Relaxed structures from a DFT study of the reaction NH3(g) + CH3* → NH2* + CH4(g) (exchange with a surface group; the molecule's H atom bonds to the surface group's C atom, and the rest of the molecule stays on the surface) at a surface In atom on otherwise H-covered InN(0001)

They can include metastable forms and reference structures, such as a clean host or a free molecule. Learned potentials proposed many of the starting structures, and made any amorphous part.

A slab (B3CF9H23In48N49), relaxed in r2SCAN+rVV10 with the first 45 atoms held:
133
Lattice="12.2549 0 0 -6.1275 10.6131 0 0 0 27.5" pbc="T T F"
F 3.507 1.156 6
F 9.5 2.459 6
F -0.753 3.46 6
F -2.62 4.693 6
F 3.373 5.997 6
F 5.375 6.998 6
F 3.507 8.231 6
F -2.754 9.535 6
F -0.753 10.536 6
B 4.085 0 6.457
B -2.042 3.538 6.457
B 4.085 7.075 6.457
H 10.213 0 6.987
H 1.021 1.769 6.987
H 7.149 1.769 6.987
H 4.085 3.538 6.987
H 1.021 5.307 6.987
H 7.149 5.307 6.987
H -2.043 7.075 6.987
H -5.106 8.844 6.987
H 1.021 8.844 6.987
N 4.085 0 7.997
N 10.213 0 7.997
N 1.021 1.769 7.997
N 7.149 1.769 7.997
N -2.042 3.538 7.997
N 4.085 3.538 7.997
N 1.021 5.307 7.997
N 7.149 5.307 7.997
N -2.043 7.075 7.997
N 4.085 7.075 7.997
N -5.106 8.844 7.997
N 1.021 8.844 7.997
In 2.042 0 8.685
In 8.17 0 8.685
In -1.021 1.769 8.685
In 5.106 1.769 8.685
In 2.042 3.538 8.685
In 8.17 3.538 8.685
In -1.021 5.307 8.685
In 5.106 5.307 8.685
In -4.085 7.075 8.685
In 2.042 7.075 8.685
In -1.021 8.844 8.685
In 5.106 8.844 8.685
N 2.04 0 10.848
N 8.17 0 10.827
N -1.02 1.767 10.849
N 5.107 1.772 10.849
N 2.043 3.538 10.827
N 8.167 3.538 10.849
N -1.02 5.309 10.849
N 5.11 5.3 10.841
N -4.086 7.075 10.827
N 2.036 7.075 10.841
N -1.019 8.842 10.848
N 5.109 8.85 10.842
In 1.023 1.771 11.547
In 7.15 1.767 11.545
In 1.024 5.306 11.549
In -2.045 7.075 11.546
In 4.086 7.074 11.538
In 1.024 8.845 11.548
In 7.148 8.842 11.548
In 4.083 10.612 11.548
In 4.085 0 11.559
In -2.043 3.538 11.559
In 4.083 3.541 11.55
In 7.147 5.309 11.551
N 1.026 1.777 13.696
N 7.154 1.761 13.694
N 4.074 3.545 13.697
N 1.032 5.301 13.695
N 7.147 5.319 13.697
N -2.052 7.076 13.695
N 4.086 7.073 13.7
N 7.149 8.832 13.694
N 1.033 8.851 13.695
N -2.043 10.612 13.749
N 4.074 10.608 13.694
N -2.042 3.538 13.75
In 8.17 0 14.446
In 11.249 1.732 14.391
In 5.121 1.805 14.39
In 2.043 3.539 14.449
In 8.13 3.543 14.391
In -0.997 5.338 14.391
In 5.108 5.3 14.412
In -4.086 7.076 14.446
In 2.038 7.075 14.401
In -0.997 8.812 14.391
In 5.109 8.849 14.399
In -4.124 10.608 14.391
N 2.021 7.076 16.546
N 5.117 8.866 16.543
N 8.168 0.006 16.573
N 11.251 1.733 16.569
N 5.126 1.8 16.563
N 2.036 3.534 16.575
N 8.13 3.541 16.568
N -1.001 5.341 16.568
N 5.116 5.286 16.559
N -4.078 7.077 16.572
N -0.997 8.81 16.569
N -4.124 10.61 16.57
In 4.087 0 16.88
In -2.042 3.538 16.882
In 4.086 7.078 17.088
In 7.158 1.75 17.397
In 1.033 1.79 17.4
In 4.068 3.547 17.392
In 1.042 5.302 17.372
In 7.146 5.33 17.375
In -2.065 7.076 17.401
In 7.142 8.823 17.371
In 1.045 8.851 17.372
In 4.069 10.597 17.374
H 1.014 1.746 19.135
H 7.131 1.8 19.132
H 7.086 5.345 19.118
H 1.075 5.382 19.114
H -2.019 7.082 19.135
H 1.108 8.782 19.115
H 7.042 8.807 19.114
H 4.104 10.518 19.115
N 4.095 7.147 19.381
C 4.087 3.539 19.571
H 3.157 7.31 19.741
H 4.693 7.905 19.705
H 4.443 6.279 19.781
H 3.903 2.528 19.937
H 5.059 3.866 19.943
H 3.291 4.178 19.958

A slab (B3F9H19In48N49), relaxed in r2SCAN+rVV10 with the first 45 atoms held:
128
Lattice="12.2549 0 0 -6.1275 10.6131 0 0 0 27.5" pbc="T T F"
F 3.507 1.156 6
F 9.5 2.459 6
F -0.753 3.46 6
F -2.62 4.693 6
F 3.373 5.997 6
F 5.375 6.998 6
F 3.507 8.231 6
F -2.754 9.535 6
F -0.753 10.536 6
B 4.085 0 6.457
B -2.042 3.538 6.457
B 4.085 7.075 6.457
H 10.213 0 6.987
H 1.021 1.769 6.987
H 7.149 1.769 6.987
H 4.085 3.538 6.987
H 1.021 5.307 6.987
H 7.149 5.307 6.987
H -2.043 7.075 6.987
H -5.106 8.844 6.987
H 1.021 8.844 6.987
N 4.085 0 7.997
N 10.213 0 7.997
N 1.021 1.769 7.997
N 7.149 1.769 7.997
N -2.042 3.538 7.997
N 4.085 3.538 7.997
N 1.021 5.307 7.997
N 7.149 5.307 7.997
N -2.043 7.075 7.997
N 4.085 7.075 7.997
N -5.106 8.844 7.997
N 1.021 8.844 7.997
In 2.042 0 8.685
In 8.17 0 8.685
In -1.021 1.769 8.685
In 5.106 1.769 8.685
In 2.042 3.538 8.685
In 8.17 3.538 8.685
In -1.021 5.307 8.685
In 5.106 5.307 8.685
In -4.085 7.075 8.685
In 2.042 7.075 8.685
In -1.021 8.844 8.685
In 5.106 8.844 8.685
N 5.11 1.774 10.845
N 11.232 1.767 10.849
N 2.036 3.537 10.826
N 8.172 3.553 10.844
N 5.108 5.308 10.847
N -4.081 7.077 10.834
N -1.017 8.831 10.836
N -4.1 10.609 10.836
N 2.045 10.596 10.822
N -1.021 5.321 10.851
N 2.041 7.08 10.855
N 5.112 8.838 10.851
In 1.022 1.764 11.547
In 7.169 1.766 11.512
In 4.079 3.545 11.537
In 1.021 5.309 11.547
In -2.05 10.599 11.519
In 4.085 10.605 11.542
In -2.038 3.546 11.555
In 7.146 5.316 11.557
In -2.044 7.086 11.574
In 4.085 7.073 11.572
In -5.102 8.842 11.562
In 1.009 8.844 11.566
N 7.201 1.754 13.644
N 1.026 1.764 13.693
N 4.065 3.535 13.685
N -2.034 3.554 13.742
N 1.027 5.302 13.696
N 7.138 5.32 13.713
N -2.049 7.105 13.729
N -5.09 8.839 13.71
N 0.991 8.856 13.718
N -2.058 10.595 13.671
N 4.08 10.595 13.688
N 4.086 7.063 13.77
In 5.142 1.751 14.269
In 2.042 0.002 14.429
In 11.244 1.735 14.371
In 2.027 3.53 14.427
In 8.139 3.537 14.378
In 5.11 5.255 14.425
In -1.001 5.357 14.401
In 1.998 7.086 14.402
In 5.135 8.866 14.406
In 2.048 10.604 14.437
In -4.087 7.076 14.472
In -1.04 8.871 14.484
N 5.232 1.767 16.361
N 11.22 1.732 16.537
N 8.155 3.559 16.55
N 2.02 0.016 16.576
N 2.017 3.521 16.569
N -0.987 5.368 16.58
N 1.99 7.086 16.573
N 8.159 7.062 16.6
N 5.132 8.851 16.579
N 2.064 10.594 16.561
N 5.082 5.217 16.651
N -1.058 8.91 16.655
In -2.024 3.558 16.876
In 4.069 7.063 16.913
In 4.077 0.15 17.205
In 4.063 3.357 17.198
In 7.183 1.75 17.305
In 0.985 1.763 17.377
In 1.044 5.293 17.406
In 7.167 5.312 17.423
In -2.067 7.113 17.426
In -5.077 8.842 17.404
In 1.008 8.884 17.413
In 4.065 10.6 17.399
N 3.907 1.761 18.816
H 7.012 1.803 19.042
H 10.248 0.01 19.129
H 0.87 1.814 19.111
H 1.12 5.275 19.141
H 1.055 8.843 19.147
H -5.091 8.882 19.139
H 7.092 5.223 19.155
H -2.035 7.034 19.158
H 4.752 1.764 19.386
H 3.117 1.758 19.458
